Relaxed structures from a DFT study of HF adsorbed on Mo(110) precovered with 10.7 O per nm²

They can include metastable forms and reference structures, such as a clean host or a free molecule. Learned potentials proposed many of the starting structures, and made any amorphous part.

A slab (FHMo64O12), relaxed in rev-vdW-DF2 with the first 32 atoms held:
78
Lattice="10.9074 0 0 -3.6358 10.2836 0 0 0 22.5" pbc="T T F"
Mo 0 0 6
Mo 2.727 0 6
Mo 5.454 0 6
Mo 8.181 0 6
Mo -0.909 2.571 6
Mo 1.818 2.571 6
Mo 4.545 2.571 6
Mo 7.272 2.571 6
Mo -1.818 5.142 6
Mo 0.909 5.142 6
Mo 3.636 5.142 6
Mo 6.363 5.142 6
Mo -2.727 7.713 6
Mo 0 7.713 6
Mo 2.727 7.713 6
Mo 5.454 7.713 6
Mo 0.909 1.285 8.226
Mo 3.636 1.285 8.226
Mo 6.363 1.285 8.226
Mo 9.089 1.285 8.226
Mo 0 3.856 8.226
Mo 2.727 3.856 8.226
Mo 5.454 3.856 8.226
Mo 8.181 3.856 8.226
Mo -0.909 6.427 8.226
Mo 1.818 6.427 8.226
Mo 4.545 6.427 8.226
Mo 7.272 6.427 8.226
Mo -1.818 8.998 8.226
Mo 0.909 8.998 8.226
Mo 3.636 8.998 8.226
Mo 6.363 8.998 8.226
Mo 10.873 0.002 10.447
Mo 1.789 10.27 10.437
Mo 4.514 10.28 10.444
Mo 2.71 0.008 10.485
Mo -0.87 2.54 10.461
Mo 4.584 2.538 10.493
Mo 7.334 2.531 10.453
Mo 1.847 2.562 10.454
Mo -1.749 5.128 10.486
Mo 0.977 5.141 10.47
Mo 3.714 5.147 10.47
Mo 6.444 5.117 10.496
Mo -2.702 7.714 10.486
Mo 0.003 7.707 10.462
Mo 2.736 7.707 10.465
Mo 5.473 7.71 10.475
Mo 3.558 8.892 12.635
Mo 6.287 8.915 12.622
Mo 6.171 1.095 12.688
Mo 0.66 1.216 12.669
Mo 8.81 1.161 12.746
Mo 3.353 1.302 12.739
Mo 5.802 3.764 12.656
Mo 8.632 3.841 12.693
Mo 0.401 3.878 12.696
Mo 3.117 3.951 12.686
Mo -0.758 6.375 12.742
Mo 1.952 6.394 12.738
Mo -1.929 8.949 12.682
Mo 0.813 8.908 12.681
Mo 7.4 6.329 12.75
Mo 4.709 6.374 12.751
O -0.793 2.47 13.682
O 1.969 2.513 13.67
O 7.268 2.53 13.662
O 4.706 0.364 13.835
O 6.01 5.344 13.901
O 8.755 5.424 13.937
O 0.579 5.452 13.94
O 7.606 8.036 13.865
O -0.611 8.064 13.904
O 2.196 8.075 13.896
O 4.91 8.124 13.937
O 3.309 5.467 13.953
H 5.055 9.487 14.953
F 8.843 0.162 15.053

A slab (FHMo64O12), relaxed in rev-vdW-DF2 with the first 32 atoms held:
78
Lattice="10.9074 0 0 -3.6358 10.2836 0 0 0 22.5" pbc="T T F"
Mo 0 0 6
Mo 2.727 0 6
Mo 5.454 0 6
Mo 8.181 0 6
Mo -0.909 2.571 6
Mo 1.818 2.571 6
Mo 4.545 2.571 6
Mo 7.272 2.571 6
Mo -1.818 5.142 6
Mo 0.909 5.142 6
Mo 3.636 5.142 6
Mo 6.363 5.142 6
Mo -2.727 7.713 6
Mo 0 7.713 6
Mo 2.727 7.713 6
Mo 5.454 7.713 6
Mo 0.909 1.285 8.226
Mo 3.636 1.285 8.226
Mo 6.363 1.285 8.226
Mo 9.089 1.285 8.226
Mo 0 3.856 8.226
Mo 2.727 3.856 8.226
Mo 5.454 3.856 8.226
Mo 8.181 3.856 8.226
Mo -0.909 6.427 8.226
Mo 1.818 6.427 8.226
Mo 4.545 6.427 8.226
Mo 7.272 6.427 8.226
Mo -1.818 8.998 8.226
Mo 0.909 8.998 8.226
Mo 3.636 8.998 8.226
Mo 6.363 8.998 8.226
Mo 8.263 0.025 10.43
Mo 6.325 5.124 10.432
Mo 9.066 5.142 10.423
Mo -2.697 7.674 10.417
Mo 5.523 0.012 10.473
Mo -0.887 2.585 10.47
Mo 1.826 2.554 10.476
Mo 4.547 2.565 10.468
Mo 7.293 2.563 10.485
Mo 0.89 5.159 10.491
Mo 3.606 5.161 10.537
Mo 0.028 7.696 10.477
Mo 2.767 7.7 10.476
Mo 5.493 7.694 10.482
Mo -3.557 10.242 10.473
Mo -0.847 10.258 10.474
Mo 6.636 8.885 12.64
Mo 3.993 9.087 12.614
Mo 1.035 1.245 12.666
Mo 9.312 1.204 12.692
Mo 3.798 1.27 12.739
Mo 5.401 3.746 12.69
Mo -0.11 3.815 12.674
Mo 2.649 3.785 12.713
Mo 8.12 3.774 12.664
Mo 7.023 6.174 12.65
Mo -1.25 6.36 12.659
Mo -1.529 9.068 12.696
Mo 1.279 9.053 12.665
Mo 6.502 1.261 12.76
Mo 1.433 6.394 12.871
Mo 4.159 6.53 12.896
O 8.144 7.662 13.603
O 0.022 7.643 13.672
O 2.787 7.861 13.732
O 5.564 5.499 13.836
O 5.128 0.336 13.943
O 2.349 0.36 13.911
O 9.46 2.846 13.864
O 1.191 2.872 13.863
O 3.989 2.914 13.931
O 6.782 2.926 13.917
O 2.743 5.393 13.921
O 7.938 0.315 13.964
H 5.367 9.841 14.886
F 6.171 9.275 14.975

A slab (FHMo64O12), relaxed in rev-vdW-DF2 with the first 32 atoms held:
78
Lattice="10.9074 0 0 -3.6358 10.2836 0 0 0 22.5" pbc="T T F"
Mo 0 0 6
Mo 2.727 0 6
Mo 5.454 0 6
Mo 8.181 0 6
Mo -0.909 2.571 6
Mo 1.818 2.571 6
Mo 4.545 2.571 6
Mo 7.272 2.571 6
Mo -1.818 5.142 6
Mo 0.909 5.142 6
Mo 3.636 5.142 6
Mo 6.363 5.142 6
Mo -2.727 7.713 6
Mo 0 7.713 6
Mo 2.727 7.713 6
Mo 5.454 7.713 6
Mo 0.909 1.285 8.226
Mo 3.636 1.285 8.226
Mo 6.363 1.285 8.226
Mo 9.089 1.285 8.226
Mo 0 3.856 8.226
Mo 2.727 3.856 8.226
Mo 5.454 3.856 8.226
Mo 8.181 3.856 8.226
Mo -0.909 6.427 8.226
Mo 1.818 6.427 8.226
Mo 4.545 6.427 8.226
Mo 7.272 6.427 8.226
Mo -1.818 8.998 8.226
Mo 0.909 8.998 8.226
Mo 3.636 8.998 8.226
Mo 6.363 8.998 8.226
Mo 2.728 0.003 10.437
Mo 1.855 2.519 10.441
Mo 5.45 0.012 10.466
Mo -0.861 2.541 10.488
Mo 4.534 2.574 10.467
Mo 7.276 2.563 10.474
Mo -1.76 5.119 10.491
Mo 0.975 5.105 10.47
Mo 3.676 5.13 10.476
Mo 6.391 5.149 10.458
Mo -2.706 7.698 10.478
Mo 0.019 7.705 10.485
Mo 2.743 7.702 10.493
Mo 5.452 7.718 10.472
Mo 4.554 10.27 10.464
Mo 7.254 10.262 10.454
Mo 6.332 1.296 12.575
Mo 8.337 3.859 12.645
Mo -1.832 8.883 12.643
Mo 0.872 0.984 12.681
Mo 3.517 1.228 12.706
Mo 9.035 1.258 12.747
Mo 0.245 3.721 12.659
Mo 5.69 3.917 12.746
Mo 2.899 3.988 12.719
Mo 1.92 6.402 12.679
Mo 7.383 6.389 12.725
Mo 4.702 6.453 12.72
Mo 6.359 8.907 12.721
Mo 0.846 8.972 12.67
Mo -0.722 6.273 12.754
Mo 3.59 9.023 12.763
O 1.872 2.515 13.668
O 4.981 2.338 13.823
O 9.665 2.924 13.817
O -0.491 7.97 13.846
O 10.375 0.283 13.916
O 7.562 0.43 13.906
O 8.742 5.422 13.888
O 3.233 5.523 13.918
O 2.153 8.043 13.862
O 7.736 8.025 13.898
O 4.923 8.083 13.943
O 5.995 5.472 13.95
H 4.391 1.385 15.027
F 3.763 0.637 15.052

A slab (FHMo64O12), relaxed in rev-vdW-DF2 with the first 32 atoms held:
78
Lattice="10.9074 0 0 -3.6358 10.2836 0 0 0 22.5" pbc="T T F"
Mo 0 0 6
Mo 2.727 0 6
Mo 5.454 0 6
Mo 8.181 0 6
Mo -0.909 2.571 6
Mo 1.818 2.571 6
Mo 4.545 2.571 6
Mo 7.272 2.571 6
Mo -1.818 5.142 6
Mo 0.909 5.142 6
Mo 3.636 5.142 6
Mo 6.363 5.142 6
Mo -2.727 7.713 6
Mo 0 7.713 6
Mo 2.727 7.713 6
Mo 5.454 7.713 6
Mo 0.909 1.285 8.226
Mo 3.636 1.285 8.226
Mo 6.363 1.285 8.226
Mo 9.089 1.285 8.226
Mo 0 3.856 8.226
Mo 2.727 3.856 8.226
Mo 5.454 3.856 8.226
Mo 8.181 3.856 8.226
Mo -0.909 6.427 8.226
Mo 1.818 6.427 8.226
Mo 4.545 6.427 8.226
Mo 7.272 6.427 8.226
Mo -1.818 8.998 8.226
Mo 0.909 8.998 8.226
Mo 3.636 8.998 8.226
Mo 6.363 8.998 8.226
Mo 1.845 2.522 10.434
Mo -0.913 10.281 10.426
Mo 5.457 0.01 10.459
Mo -0.865 2.543 10.488
Mo 4.53 2.571 10.463
Mo 7.27 2.564 10.486
Mo -1.762 5.117 10.496
Mo 0.974 5.109 10.467
Mo 3.676 5.132 10.479
Mo 6.386 5.139 10.468
Mo -2.706 7.695 10.475
Mo 0.022 7.708 10.483
Mo 2.748 7.701 10.49
Mo 5.457 7.716 10.47
Mo 4.555 10.27 10.466
Mo 7.255 10.267 10.459
Mo 3.554 1.266 12.646
Mo 6.329 1.277 12.593
Mo -1.823 8.895 12.642
Mo 0.884 0.99 12.692
Mo 9.05 1.26 12.748
Mo 0.254 3.733 12.656
Mo 8.338 3.855 12.666
Mo 2.896 4.01 12.722
Mo 1.919 6.414 12.679
Mo 7.395 6.397 12.713
Mo 4.709 6.456 12.724
Mo 6.366 8.905 12.72
Mo 0.848 8.985 12.666
Mo 5.676 3.906 12.777
Mo -0.714 6.287 12.752
Mo 3.596 9.018 12.757
O 1.914 2.498 13.655
O 4.936 2.291 13.763
O 9.694 2.925 13.812
O -0.485 7.979 13.849
O 10.385 0.278 13.916
O 7.577 0.425 13.895
O 8.757 5.436 13.886
O 3.24 5.539 13.922
O 7.744 8.029 13.898
O 2.154 8.052 13.861
O 4.928 8.085 13.943
O 6.002 5.491 13.972
F 7.092 3.574 15.411
H 6.799 4.476 15.366
